Relaxed structures: Cmme Pb2OClF(001) on Fm-3m Li2O(111)

2 cells of Pb2OClF(001) on 8 of Li2O(111), with [100] along [1-21]; the film is strained by +3.6% and −2.4% in the plane and −0.1% along its normal. The learned potential PET-MAD placed the film on the substrate, for up to three pairs of terminations. DFT then relaxed up to 6 Å on each side of the interface, with the rest of the substrate held and the rest of the film rigid, and the same atoms of each slab alone.

The interface (16 Cl, 16 F, 112 Li, 72 O and 32 Pb atoms), relaxed in r2SCAN+rVV10:
248
Lattice="0 5.5906 0 -12.9109 0 0 0 0 56" pbc="T T F"
Li -12.909 1.861 7.419
Li -9.681 1.861 7.419
Li -6.454 1.861 7.419
Li -3.226 1.861 7.419
Li -11.295 4.657 7.419
Li -8.067 4.657 7.419
Li -4.84 4.657 7.419
Li -1.612 4.657 7.419
O -11.295 2.794 8.046
O -8.067 2.794 8.046
O -4.839 2.794 8.046
O -1.611 2.794 8.046
O -12.908 5.589 8.046
O -9.681 5.589 8.046
O -6.453 5.589 8.046
O -3.225 5.589 8.046
Li -11.293 0.932 8.705
Li -8.065 0.932 8.705
Li -4.837 0.932 8.705
Li -1.61 0.932 8.705
Li -12.907 3.727 8.705
Li -9.679 3.727 8.705
Li -6.451 3.727 8.705
Li -3.223 3.727 8.705
Li -11.297 2.793 10.017
Li -8.069 2.793 10.017
Li -4.841 2.793 10.017
Li -1.613 2.793 10.017
Li -9.683 5.588 10.017
Li -6.455 5.588 10.017
Li -3.227 5.588 10.017
Li 0 5.588 10.017
O -11.292 0.931 10.674
O -8.065 0.931 10.674
O -4.837 0.931 10.674
O -1.609 0.931 10.674
O -12.906 3.726 10.674
O -9.679 3.726 10.674
O -6.451 3.726 10.674
O -3.223 3.726 10.674
Li -9.682 1.862 11.321
Li -6.454 1.862 11.321
Li -3.227 1.862 11.321
Li 0.001 1.862 11.321
Li -11.296 4.657 11.321
Li -8.068 4.657 11.321
Li -4.84 4.657 11.321
Li -1.613 4.657 11.321
Li -11.297 0.932 12.626
Li -8.069 0.932 12.626
Li -4.842 0.932 12.626
Li -1.614 0.932 12.626
Li -9.683 3.727 12.626
Li -6.455 3.727 12.626
Li -3.228 3.727 12.626
Li 0 3.727 12.626
O -9.683 1.864 13.285
O -6.455 1.864 13.285
O -3.228 1.864 13.285
O 0 1.864 13.285
O -11.297 4.659 13.285
O -8.069 4.659 13.285
O -4.842 4.659 13.285
O -1.614 4.659 13.285
Li -9.683 0 13.944
Li -6.455 0 13.944
Li -3.228 0 13.944
Li 0 0 13.944
Li -11.297 2.795 13.944
Li -8.069 2.795 13.944
Li -4.842 2.795 13.944
Li -1.614 2.795 13.944
Li -9.683 1.864 15.261
Li -6.455 1.864 15.261
Li -3.228 1.864 15.261
Li 0 1.864 15.261
Li -11.297 4.659 15.261
Li -8.069 4.659 15.261
Li -4.842 4.659 15.261
Li -1.614 4.659 15.261
O -9.683 0 15.92
O -6.455 0 15.92
O -3.228 0 15.92
O 0 0 15.92
O -11.297 2.795 15.92
O -8.069 2.795 15.92
O -4.842 2.795 15.92
O -1.614 2.795 15.92
Li -11.297 0.932 16.579
Li -8.069 0.932 16.579
Li -4.842 0.932 16.579
Li -1.614 0.932 16.579
Li -9.683 3.727 16.579
Li -6.455 3.727 16.579
Li -3.228 3.727 16.579
Li 0 3.727 16.579
Li -9.683 0 17.897
Li -6.455 0 17.897
Li -3.228 0 17.897
Li 0 0 17.897
Li -11.297 2.795 17.897
Li -8.069 2.795 17.897
Li -4.842 2.795 17.897
Li -1.614 2.795 17.897
O -11.297 0.932 18.556
O -8.069 0.932 18.556
O -4.842 0.932 18.556
O -1.614 0.932 18.556
O -9.683 3.727 18.556
O -6.455 3.727 18.556
O -3.228 3.727 18.556
O 0 3.727 18.556
Li -9.683 1.864 19.215
Li -6.455 1.864 19.215
Li -3.228 1.864 19.215
Li 0 1.864 19.215
Li -11.297 4.659 19.215
Li -8.069 4.659 19.215
Li -4.842 4.659 19.215
Li -1.614 4.659 19.215
Li -11.309 0.937 20.533
Li -8.068 0.928 20.525
Li -4.836 0.928 20.526
Li -1.614 0.935 20.536
Li -9.689 3.724 20.519
Li -6.455 3.722 20.52
Li -3.226 3.726 20.544
Li -0.002 3.73 20.537
O -12.909 1.861 21.199
O -9.685 1.87 21.172
O -6.462 1.855 21.177
O -3.232 1.863 21.191
O -11.313 4.663 21.183
O -8.062 4.653 21.161
O -4.833 4.653 21.192
O -1.617 4.666 21.206
Li -8.076 2.801 21.824
Li -4.866 2.776 21.842
Li -9.697 5.583 21.811
Li -6.434 5.578 21.828
Li -3.223 0.013 21.859
Li -0.017 0.001 21.865
Li -11.292 2.809 21.853
Li -1.602 2.795 21.862
Li -9.651 1.833 23.142
Li -8.071 4.702 23.109
Li -6.519 1.826 23.157
Li -12.879 1.869 23.199
Li -3.232 1.904 23.176
Li -4.812 4.621 23.179
Li -1.643 4.64 23.22
Li -11.317 4.686 23.181
O -9.658 5.574 23.727
O -11.285 2.827 23.833
O -8.082 2.787 23.817
O -4.896 2.765 23.814
O -1.617 2.792 23.814
O -6.454 5.567 23.801
O -3.237 0.026 23.875
O 0.001 0.008 23.908
Li -6.504 3.726 24.343
Li -9.663 3.753 24.328
Li -4.881 0.922 24.36
Li -1.612 0.972 24.439
Li -11.184 0.956 24.502
Li -0.026 3.706 24.512
Li -8.099 0.875 24.569
Li -3.251 3.693 24.613
F -10.631 1.015 26.26
F -3.81 3.784 26.375
Pb -5.807 3.239 27.271
Pb -3.242 0.294 27.43
Pb -12.426 0.376 27.41
Cl -7.714 0.451 27.409
Pb -9.809 3.014 27.395
Cl -1.074 3.129 27.46
O -4.662 1.801 28.579
O -11.1 4.547 28.64
O -4.663 4.627 28.709
O -11.112 1.769 28.757
Cl -7.934 3.184 29.742
Pb -9.76 0.326 29.927
Pb -6.012 0.432 29.887
Cl -1.597 0.351 29.887
Pb -3.337 3.17 29.942
Pb -12.437 3.179 29.951
F -11.066 1.768 31.526
F -4.613 1.769 31.526
F -11.068 4.565 31.526
F -4.611 4.563 31.526
Pb -12.4 0.362 33.12
Cl -7.839 0.369 33.122
Pb -3.279 0.382 33.121
Pb -9.734 3.177 33.121
Pb -5.945 3.157 33.12
Cl -1.383 3.164 33.122
O -11.067 1.769 34.39
O -4.612 1.769 34.398
O -11.067 4.564 34.398
O -4.611 4.564 34.39
Pb -9.732 0.382 35.664
Pb -5.946 0.362 35.665
Cl -1.383 0.367 35.667
Pb -12.402 3.158 35.665
Cl -7.839 3.163 35.667
Pb -3.277 3.177 35.664
F -11.066 1.768 37.256
F -4.613 1.769 37.256
F -11.068 4.565 37.256
F -4.611 4.563 37.256
Pb -12.4 0.362 38.85
Pb -5.945 3.157 38.85
Cl -7.839 0.369 38.852
Pb -3.279 0.382 38.851
Pb -9.734 3.177 38.851
Cl -1.383 3.164 38.852
O -11.067 1.769 40.12
O -4.612 1.769 40.128
O -11.067 4.564 40.128
O -4.611 4.564 40.12
Pb -9.732 0.382 41.395
Pb -5.946 0.362 41.395
Cl -1.383 0.367 41.397
Pb -12.402 3.158 41.395
Cl -7.839 3.163 41.397
Pb -3.277 3.177 41.395
F -11.066 1.768 42.986
F -4.613 1.769 42.986
F -11.068 4.565 42.986
F -4.611 4.563 42.986
Pb -3.277 0.327 44.604
Pb -12.405 0.42 44.601
Cl -7.83 0.37 44.631
Pb -9.732 3.123 44.604
Pb -5.949 3.215 44.601
Cl -1.375 3.165 44.631
O -4.611 1.772 45.814
O -11.067 4.567 45.814
O -11.07 1.771 45.984
O -4.614 4.566 45.984
Cl -1.391 0.367 47.018
Cl -7.846 3.162 47.018
Pb -9.752 0.256 47.168
Pb -5.931 0.497 47.167
Pb -3.296 3.052 47.168
Pb -12.386 3.292 47.167
F -4.624 1.791 48.558
F -11.079 4.586 48.558

The strained slab of Cmme Pb2OClF(001) alone (16 Cl, 16 F, 16 O and 32 Pb atoms), relaxed in r2SCAN+rVV10:
80
Lattice="0 5.5906 0 -12.9109 0 0 0 0 35.84" pbc="T T F"
F -11.114 1.781 6.657
F -4.658 4.572 6.656
Pb -3.327 0.238 8.032
Pb -12.417 0.485 8.035
Pb -9.782 3.035 8.032
Pb -5.961 3.279 8.035
Cl -7.87 0.357 8.17
Cl -1.415 3.152 8.17
O -4.64 1.756 9.214
O -11.096 4.553 9.215
O -11.095 1.757 9.383
O -4.64 4.551 9.383
Cl -1.406 0.359 10.549
Cl -7.86 3.154 10.55
Pb -9.76 0.314 10.586
Pb -5.975 0.404 10.588
Pb -3.304 3.108 10.586
Pb -12.431 3.2 10.588
F -11.093 1.756 12.19
F -4.64 1.757 12.19
F -11.095 4.552 12.19
F -4.638 4.551 12.19
Pb -12.427 0.349 13.784
Cl -7.866 0.356 13.786
Pb -3.306 0.369 13.784
Pb -5.972 3.145 13.784
Pb -9.761 3.164 13.784
Cl -1.41 3.151 13.786
O -11.094 1.756 15.054
O -4.639 1.756 15.062
O -11.094 4.551 15.062
O -4.638 4.551 15.054
Pb -5.973 0.35 16.329
Pb -9.759 0.369 16.328
Cl -1.41 0.355 16.331
Pb -12.429 3.145 16.329
Cl -7.865 3.15 16.331
Pb -3.304 3.164 16.328
F -11.093 1.756 17.92
F -4.64 1.757 17.92
F -11.095 4.552 17.92
F -4.638 4.551 17.92
Pb -12.427 0.349 19.514
Cl -7.866 0.356 19.516
Pb -3.306 0.369 19.515
Pb -5.972 3.145 19.514
Pb -9.761 3.164 19.515
Cl -1.41 3.151 19.516
O -11.094 1.756 20.784
O -4.639 1.756 20.792
O -11.094 4.551 20.792
O -4.638 4.551 20.784
Pb -5.973 0.35 22.059
Pb -9.759 0.369 22.058
Cl -1.41 0.355 22.061
Pb -12.429 3.145 22.059
Cl -7.865 3.15 22.061
Pb -3.304 3.164 22.058
F -4.64 1.757 23.65
F -11.095 4.552 23.65
F -11.093 1.756 23.65
F -4.638 4.551 23.65
Pb -3.303 0.315 25.268
Pb -12.432 0.408 25.265
Cl -7.857 0.357 25.295
Pb -9.759 3.11 25.268
Pb -5.976 3.203 25.265
Cl -1.402 3.153 25.295
O -4.638 1.76 26.478
O -11.094 4.555 26.478
O -11.097 1.758 26.648
O -4.641 4.554 26.648
Cl -1.417 0.354 27.682
Cl -7.873 3.15 27.682
Pb -9.778 0.244 27.832
Pb -5.957 0.484 27.831
Pb -3.323 3.039 27.832
Pb -12.413 3.28 27.831
F -4.651 1.778 29.221
F -11.106 4.574 29.221
